Relaxed surfaces of Ti3ZnN (Cmcm)

Miller indices refer to the conventional cell with roughly a = 3.1 Å, b = 10.6 Å, c = 8.3 Å. A slab's termination, or an adsorbate's site, needn't be the most stable one. Unless it was free, the lattice is the bulk crystal's, which may come from another functional.

A (010) slab (6 N, 18 Ti and 6 Zn atoms), relaxed in r2SCAN:
30
Lattice="3.0638 0 0 0 8.2921 0 0 0 30.5616" pbc="T T F"
Zn 0 2.073 7.407
Ti 0 4.599 8.694
Ti 0 7.839 8.694
Ti 1.532 2.073 9.504
N 1.532 4.169 9.946
N 1.532 8.269 9.946
Ti 1.532 6.219 10.468
Ti 0 0.345 11.273
Ti 0 3.801 11.273
Zn 0 6.219 12.624
Zn 1.532 2.073 12.659
Ti 1.532 4.484 13.947
Ti 1.532 7.954 13.947
Ti 0 2.073 14.868
N 0 0 15.281
N 0 4.146 15.281
Ti 0 6.219 15.694
Ti 1.532 0.338 16.615
Ti 1.532 3.808 16.615
Zn 0 2.073 17.937
Zn 1.532 6.219 17.903
Ti 0 4.491 19.289
Ti 0 7.947 19.289
Ti 1.532 2.073 20.093
N 1.532 0.023 20.616
N 1.532 4.123 20.616
Ti 1.532 6.219 21.057
Ti 0 0.453 21.868
Ti 0 3.693 21.868
Zn 0 6.219 23.155

A (001) slab (4 N, 12 Ti and 4 Zn atoms), relaxed in r2SCAN with the first 7 atoms held:
20
Lattice="3.0638 0 0 1.5319 5.3159 0 0 0 29.5574" pbc="T T F"
N 0 0 11.842
Ti 1.532 1.333 12.188
Zn 3.064 2.701 13.915
Ti 1.532 4.905 13.915
Ti 1.532 1.333 15.642
N 0 0 15.988
Ti 3.064 3.983 16.334
Ti 1.532 1.366 7.447
N 3.064 0.047 7.609
Ti 3.064 4.05 8.037
Ti 3.064 0.426 9.778
Zn 1.532 2.656 9.753
Ti 3.064 3.981 11.515
Ti 3.064 0.401 18.06
Zn 1.532 2.609 18.065
Ti 3.064 3.966 19.808
N 1.532 5.313 20.088
Ti 1.532 1.345 20.488
Ti 1.532 4.964 22.091
Zn 3.064 2.644 22.323

A (130) slab (10 N, 30 Ti and 10 Zn atoms), relaxed in r2SCAN:
50
Lattice="7.027 0 0 0 8.2921 0 0 0 25.0734" pbc="T T F"
Zn 1.964 6.219 7.386
N 5.032 0.029 7.844
N 5.032 4.117 7.844
Ti 6.975 4.478 7.752
Ti 4.638 6.219 7.758
Ti 6.975 7.96 7.752
Ti 3.066 0.37 8.235
Ti 3.066 3.776 8.235
Zn 0.997 2.073 8.314
Ti 5.349 2.073 8.326
Zn 0.059 6.219 9.67
Ti 2.761 6.219 9.899
Ti 5.055 4.496 9.976
Ti 5.055 7.942 9.976
N 3.021 0.005 10.234
N 3.021 4.141 10.234
Ti 1.003 0.363 10.447
Ti 1.003 3.783 10.447
Ti 3.393 2.073 10.468
Zn 6.013 2.073 10.847
Zn 5.047 6.219 12.01
Ti 3.021 4.473 12.23
Ti 3.021 7.965 12.23
Ti 0.702 6.219 12.277
N 1.016 0 12.537
N 1.016 4.146 12.537
Ti 6.038 0.327 12.843
Ti 1.33 2.073 12.796
Ti 6.038 3.819 12.843
Zn 4.012 2.073 13.064
Zn 3.046 6.219 14.226
Ti 1.029 4.509 14.626
Ti 5.666 6.219 14.606
Ti 1.029 7.929 14.626
N 6.038 4.151 14.84
N 6.038 8.287 14.84
Ti 4.004 0.35 15.097
Ti 4.004 3.796 15.097
Ti 6.298 2.073 15.175
Zn 1.973 2.073 15.404
Ti 3.71 6.219 16.747
Ti 5.993 4.516 16.839
Zn 1.035 6.219 16.76
Ti 5.993 7.922 16.839
N 4.027 4.175 17.23
N 4.027 8.263 17.23
Ti 2.084 0.332 17.321
Ti 4.421 2.073 17.315
Ti 2.084 3.814 17.321
Zn 0.068 2.073 17.687

A (011) slab (8 N, 24 Ti and 8 Zn atoms), relaxed in r2SCAN:
40
Lattice="3.0638 0 0 0 13.4832 0 0 0 27.2718" pbc="T T F"
Ti 0 12.568 7.538
Ti 1.532 10.217 7.705
Ti 0 2.905 8.351
Zn 1.532 0.816 8.737
N 1.532 4.192 8.672
Zn 1.532 7.656 8.661
N 0 10.978 8.802
Ti 0 5.436 9.246
Ti 1.532 11.792 9.9
Ti 0 9.338 10.103
Ti 1.532 3.256 10.656
Ti 0 0.798 10.94
Ti 1.532 7.098 11.384
N 1.532 1.647 12.023
Zn 0 4.998 11.962
N 0 8.367 11.974
Zn 0 11.797 12.084
Ti 1.532 9.629 12.527
Ti 0 2.493 13.11
Ti 1.532 0.056 13.417
Ti 0 7.42 13.854
Ti 1.532 4.983 14.162
Ti 0 11.33 14.745
N 0 5.829 15.248
Zn 1.532 9.162 15.188
Zn 1.532 2.478 15.31
N 1.532 12.592 15.298
Ti 0 0.377 15.888
Ti 1.532 6.677 16.332
Ti 0 4.22 16.616
Ti 1.532 11.621 17.169
Ti 0 9.167 17.371
Ti 1.532 2.039 18.026
Zn 0 6.66 18.535
N 1.532 9.981 18.47
N 0 3.284 18.6
Zn 0 13.303 18.611
Ti 1.532 4.571 18.921
Ti 0 10.742 19.567
Ti 1.532 8.391 19.733
